Relaxed structures from a DFT study of MoF4 adsorbed on Si-terminated tetragonal MoSi2(112)

They can include metastable forms and reference structures, such as a clean host or a free molecule. Learned potentials proposed many of the starting structures, and made any amorphous part.

A slab (F4Mo25Si60, net moment 1.9 μB), relaxed in rev-vdW-DF2 with the first 48 atoms held:
89
Lattice="12.8556 0 0 -3.222 9.6417 0 0 0 25" pbc="T T F"
Si 3.178 3.18 6
Si 9.606 3.18 6
Si -0.039 6.394 6
Si 6.389 6.394 6
Si 3.172 9.608 6
Si 9.6 9.608 6
Si 5.609 2.397 6.673
Si 12.036 2.397 6.673
Si 2.392 5.611 6.673
Si 8.82 5.611 6.673
Si -0.825 8.825 6.673
Si 5.603 8.825 6.673
Mo 1.581 1.583 7.321
Mo 8.009 1.583 7.321
Mo 4.793 4.797 7.321
Mo 11.22 4.797 7.321
Mo 1.576 8.011 7.321
Mo 8.004 8.011 7.321
Si 3.982 0.769 7.968
Si 10.41 0.769 7.968
Si 0.765 3.983 7.968
Si 7.193 3.983 7.968
Si 3.977 7.197 7.968
Si 10.404 7.197 7.968
Si 3.196 3.199 8.641
Si 9.624 3.199 8.641
Si -0.02 6.413 8.641
Si 6.407 6.413 8.641
Si 3.191 9.627 8.641
Si 9.619 9.627 8.641
Mo 5.597 2.385 9.289
Mo 12.024 2.385 9.289
Mo 2.38 5.599 9.289
Mo 8.808 5.599 9.289
Mo -0.836 8.813 9.289
Mo 5.591 8.813 9.289
Si 1.57 1.571 9.937
Si 7.997 1.571 9.937
Si 4.781 4.785 9.937
Si 11.209 4.785 9.937
Si 1.564 7.999 9.937
Si 7.992 7.999 9.937
Si 4 0.787 10.609
Si 10.428 0.787 10.609
Si 0.784 4.001 10.609
Si 7.212 4.001 10.609
Si 3.995 7.215 10.609
Si 10.423 7.215 10.609
Mo 3.191 3.197 11.27
Mo 9.612 3.19 11.265
Mo -0.03 6.402 11.263
Mo 6.39 6.409 11.29
Mo 3.188 9.6 11.276
Mo 9.615 9.611 11.258
Si 12.041 2.404 11.839
Si 2.385 5.621 11.828
Si -0.828 8.833 11.85
Si 5.591 8.844 11.849
Si 5.616 2.394 11.855
Si 8.817 5.609 11.853
Si 1.588 1.564 12.737
Si 8.025 1.554 12.748
Si 4.803 4.772 12.714
Si 11.227 4.775 12.718
Si 1.572 7.99 12.731
Si 8.05 8.011 12.667
Mo 4.024 0.805 13.168
Mo 10.471 0.809 13.15
Mo 0.793 4.016 13.156
Mo 7.236 4.015 13.179
Mo -2.412 7.236 13.175
Mo 4.013 7.229 13.267
Si 3.221 3.14 13.862
Si 9.645 3.115 13.872
Si 6.447 6.329 13.876
Si 0 6.357 13.859
Si 3.199 9.59 13.87
Si 9.646 9.577 13.865
Si -0.613 2.308 14.301
Si 5.821 2.301 14.348
Si 2.565 5.441 14.341
Si 9.101 5.464 14.324
Si -0.597 8.724 14.33
Si 6.042 8.663 14.356
Mo 3.998 7.273 15.944
F 2.518 5.695 16.057
F 5.608 8.676 16.062
F 5.162 6.024 16.741
F 2.691 8.378 16.737

A slab (F4Mo25Si60, net moment 1.9 μB), relaxed in rev-vdW-DF2 with the first 48 atoms held:
89
Lattice="12.8556 0 0 -3.222 9.6417 0 0 0 25" pbc="T T F"
Si 3.178 3.18 6
Si 9.606 3.18 6
Si -0.039 6.394 6
Si 6.389 6.394 6
Si 3.172 9.608 6
Si 9.6 9.608 6
Si 5.609 2.397 6.673
Si 12.036 2.397 6.673
Si 2.392 5.611 6.673
Si 8.82 5.611 6.673
Si -0.825 8.825 6.673
Si 5.603 8.825 6.673
Mo 1.581 1.583 7.321
Mo 8.009 1.583 7.321
Mo 4.793 4.797 7.321
Mo 11.22 4.797 7.321
Mo 1.576 8.011 7.321
Mo 8.004 8.011 7.321
Si 3.982 0.769 7.968
Si 10.41 0.769 7.968
Si 0.765 3.983 7.968
Si 7.193 3.983 7.968
Si 3.977 7.197 7.968
Si 10.404 7.197 7.968
Si 3.196 3.199 8.641
Si 9.624 3.199 8.641
Si -0.02 6.413 8.641
Si 6.407 6.413 8.641
Si 3.191 9.627 8.641
Si 9.619 9.627 8.641
Mo 5.597 2.385 9.289
Mo 12.024 2.385 9.289
Mo 2.38 5.599 9.289
Mo 8.808 5.599 9.289
Mo -0.836 8.813 9.289
Mo 5.591 8.813 9.289
Si 1.57 1.571 9.937
Si 7.997 1.571 9.937
Si 4.781 4.785 9.937
Si 11.209 4.785 9.937
Si 1.564 7.999 9.937
Si 7.992 7.999 9.937
Si 4 0.787 10.609
Si 10.428 0.787 10.609
Si 0.784 4.001 10.609
Si 7.212 4.001 10.609
Si 3.995 7.215 10.609
Si 10.423 7.215 10.609
Mo 3.191 3.197 11.271
Mo 9.612 3.19 11.265
Mo -0.029 6.402 11.264
Mo 6.391 6.409 11.291
Mo 3.189 9.6 11.275
Mo 9.615 9.611 11.258
Si 12.041 2.404 11.839
Si 2.385 5.621 11.828
Si -0.828 8.834 11.849
Si 5.591 8.844 11.849
Si 5.615 2.394 11.855
Si 8.817 5.609 11.852
Si 1.589 1.564 12.737
Si 8.025 1.555 12.746
Si 4.803 4.773 12.713
Si 11.227 4.775 12.717
Si 1.573 7.99 12.729
Si 8.049 8.013 12.668
Mo 4.025 0.805 13.168
Mo 10.47 0.81 13.151
Mo 0.793 4.017 13.156
Mo 7.236 4.016 13.18
Mo -2.413 7.237 13.175
Mo 4.014 7.23 13.267
Si 3.222 3.139 13.862
Si 9.644 3.116 13.872
Si 6.448 6.33 13.877
Si -0.001 6.356 13.859
Si 3.2 9.589 13.867
Si 9.646 9.577 13.866
Si -0.612 2.307 14.301
Si 5.826 2.298 14.348
Si 2.568 5.439 14.341
Si 9.102 5.464 14.324
Si -0.592 8.721 14.33
Si 6.041 8.664 14.357
Mo 4.002 7.267 15.945
F 2.522 5.69 16.058
F 5.605 8.678 16.063
F 5.166 6.018 16.741
F 2.696 8.373 16.738

A slab (F4Mo25Si60, net moment 0.4 μB), relaxed in rev-vdW-DF2 with the first 48 atoms held:
89
Lattice="12.8556 0 0 -3.222 9.6417 0 0 0 25" pbc="T T F"
Si 3.178 3.18 6
Si 9.606 3.18 6
Si -0.039 6.394 6
Si 6.389 6.394 6
Si 3.172 9.608 6
Si 9.6 9.608 6
Si 5.609 2.397 6.673
Si 12.036 2.397 6.673
Si 2.392 5.611 6.673
Si 8.82 5.611 6.673
Si -0.825 8.825 6.673
Si 5.603 8.825 6.673
Mo 1.581 1.583 7.321
Mo 8.009 1.583 7.321
Mo 4.793 4.797 7.321
Mo 11.22 4.797 7.321
Mo 1.576 8.011 7.321
Mo 8.004 8.011 7.321
Si 3.982 0.769 7.968
Si 10.41 0.769 7.968
Si 0.765 3.983 7.968
Si 7.193 3.983 7.968
Si 3.977 7.197 7.968
Si 10.404 7.197 7.968
Si 3.196 3.199 8.641
Si 9.624 3.199 8.641
Si -0.02 6.413 8.641
Si 6.407 6.413 8.641
Si 3.191 9.627 8.641
Si 9.619 9.627 8.641
Mo 5.597 2.385 9.289
Mo 12.024 2.385 9.289
Mo 2.38 5.599 9.289
Mo 8.808 5.599 9.289
Mo -0.836 8.813 9.289
Mo 5.591 8.813 9.289
Si 1.57 1.571 9.937
Si 7.997 1.571 9.937
Si 4.781 4.785 9.937
Si 11.209 4.785 9.937
Si 1.564 7.999 9.937
Si 7.992 7.999 9.937
Si 4 0.787 10.609
Si 10.428 0.787 10.609
Si 0.784 4.001 10.609
Si 7.212 4.001 10.609
Si 3.995 7.215 10.609
Si 10.423 7.215 10.609
Mo 3.19 3.184 11.267
Mo 9.613 3.206 11.265
Mo -0.029 6.406 11.25
Mo 6.398 6.4 11.264
Mo 3.183 9.61 11.253
Mo 9.616 9.6 11.312
Si 5.612 2.398 11.845
Si 5.59 8.833 11.839
Si 12.047 2.401 11.851
Si 2.372 5.617 11.851
Si 8.799 5.612 11.86
Si -0.84 8.819 11.869
Si 1.642 7.995 12.611
Si 1.617 1.578 12.737
Si 8.002 1.56 12.732
Si -1.597 4.831 12.665
Si 4.803 4.776 12.723
Si 7.993 7.998 12.712
Mo 10.428 0.824 13.138
Mo 0.811 4.033 13.148
Mo 4.042 0.78 13.161
Mo 7.236 4.013 13.175
Mo 4.021 7.228 13.177
Mo 10.414 7.222 13.27
Si 9.639 3.151 13.822
Si 12.774 0.148 13.946
Si 3.223 3.123 13.872
Si 6.445 6.349 13.864
Si 3.217 9.568 13.86
Si 5.799 2.302 14.307
Si -0.817 2.529 14.332
Si 2.584 5.504 14.306
Si -0.126 6.108 14.324
Si -0.297 8.489 14.333
Si 5.846 8.709 14.314
Si 9.047 5.416 14.491
Mo 9.982 8.062 15.506
F -0.475 5.744 15.898
F 9.075 5.286 16.123
F -0.94 8.584 16.069
F 8.273 7.91 16.297

A slab (F4Mo25Si60, net moment 1.8 μB), relaxed in rev-vdW-DF2 with the first 48 atoms held:
89
Lattice="12.8556 0 0 -3.222 9.6417 0 0 0 25" pbc="T T F"
Si 3.178 3.18 6
Si 9.606 3.18 6
Si -0.039 6.394 6
Si 6.389 6.394 6
Si 3.172 9.608 6
Si 9.6 9.608 6
Si 5.609 2.397 6.673
Si 12.036 2.397 6.673
Si 2.392 5.611 6.673
Si 8.82 5.611 6.673
Si -0.825 8.825 6.673
Si 5.603 8.825 6.673
Mo 1.581 1.583 7.321
Mo 8.009 1.583 7.321
Mo 4.793 4.797 7.321
Mo 11.22 4.797 7.321
Mo 1.576 8.011 7.321
Mo 8.004 8.011 7.321
Si 3.982 0.769 7.968
Si 10.41 0.769 7.968
Si 0.765 3.983 7.968
Si 7.193 3.983 7.968
Si 3.977 7.197 7.968
Si 10.404 7.197 7.968
Si 3.196 3.199 8.641
Si 9.624 3.199 8.641
Si -0.02 6.413 8.641
Si 6.407 6.413 8.641
Si 3.191 9.627 8.641
Si 9.619 9.627 8.641
Mo 5.597 2.385 9.289
Mo 12.024 2.385 9.289
Mo 2.38 5.599 9.289
Mo 8.808 5.599 9.289
Mo -0.836 8.813 9.289
Mo 5.591 8.813 9.289
Si 1.57 1.571 9.937
Si 7.997 1.571 9.937
Si 4.781 4.785 9.937
Si 11.209 4.785 9.937
Si 1.564 7.999 9.937
Si 7.992 7.999 9.937
Si 4 0.787 10.609
Si 10.428 0.787 10.609
Si 0.784 4.001 10.609
Si 7.212 4.001 10.609
Si 3.995 7.215 10.609
Si 10.423 7.215 10.609
Mo 3.187 3.193 11.265
Mo 9.624 3.194 11.265
Mo -0.033 6.399 11.259
Mo 6.403 6.413 11.262
Mo 3.188 9.625 11.296
Mo 9.616 9.61 11.259
Si 12.051 2.374 11.837
Si 2.386 5.613 11.843
Si 8.803 5.624 11.837
Si -0.824 8.823 11.849
Si 5.602 8.833 11.839
Si 5.611 2.397 11.86
Si 8.033 1.599 12.64
Si 11.233 4.803 12.648
Si 4.79 4.792 12.74
Si 1.559 7.989 12.743
Si 1.567 1.573 12.77
Si 8.018 7.995 12.751
Mo 10.448 0.787 13.137
Mo 7.217 4.029 13.133
Mo 4.014 0.801 13.163
Mo 0.788 4.02 13.176
Mo 4.016 7.221 13.152
Mo 10.442 7.214 13.175
Si 3.185 3.162 13.851
Si -0.027 6.401 13.86
Si 6.424 6.362 13.87
Si 3.143 9.527 13.911
Si 9.582 9.627 13.869
Si 9.401 2.959 14.174
Si 11.862 2.617 14.257
Si 9.064 5.408 14.253
Si 2.497 5.625 14.314
Si -0.798 8.895 14.325
Si 5.674 2.46 14.414
Si 5.777 8.732 14.36
F 8.78 2.375 15.774
Mo 7.086 0.993 15.95
F 5.408 9.073 16.037
F 5.578 2.573 16.177
F 6.027 0.062 17.195
